Relaxed surfaces of InGaTe3 (Cc)

Miller indices refer to the conventional cell with roughly a = 7.6 Å, b = 13.2 Å, c = 7.6 Å, beta = 109.6°. A slab's termination, or an adsorbate's site, needn't be the most stable one. Unless it was free, the lattice is the bulk crystal's, which may come from another functional.

A (010) slab (4 Ga, 4 In and 12 Te atoms), relaxed in RPBE with the first 6 atoms held:
20
Lattice="7.7705 0 0 -2.7302 7.2376 0 0 0 25.7102" pbc="T T F"
Te 6.452 1.087 11.546
In 3.882 0.011 11.627
Te 0.945 4.355 11.733
Te 2.31 0.736 13.977
In 2.517 3.63 14.083
Te 5.087 4.705 14.164
Te 6.366 0.563 7.034
Te 1.044 4.681 7.456
In 6.544 3.161 7.953
Te 2.354 0.822 9.256
Ga 4.717 7.214 9.373
Ga 2.254 3.533 9.493
Te 4.799 4.485 9.801
Te 6.164 0.866 15.909
Ga 0.889 7.152 16.218
Ga 6.082 3.595 16.337
Te 0.989 4.441 16.455
In 5.179 6.78 17.758
Te 2.409 1.062 18.255
Te 5.001 4.182 18.676

A (010) slab with CO added as an adsorbate (1 C, 4 Ga, 4 In, 1 O and 12 Te atoms), relaxed in RPBE with the first 13 atoms held:
22
Lattice="-2.7302 7.2376 0 -7.7705 0 0 0 0 25.7102" pbc="T T F"
Te -1.405 0.563 5.784
Te -6.727 4.681 6.206
In -1.227 3.161 6.703
Te -5.417 0.822 8.006
Ga -3.054 7.214 8.123
Ga -5.517 3.533 8.243
Te -2.972 4.485 8.551
Te -1.319 1.087 10.296
In -3.889 0.011 10.377
Te -6.825 4.355 10.483
Te -5.46 0.736 12.727
In -5.254 3.63 12.833
Te -2.684 4.705 12.914
Te -1.579 0.881 14.68
Ga -6.865 7.177 14.968
Ga -1.684 3.618 15.089
Te -6.779 4.463 15.202
In -2.616 6.864 16.636
Te -5.314 1.081 17.029
Te -2.763 4.213 17.431
C -1.119 0.47 19.102
O -1.496 0.608 20.166
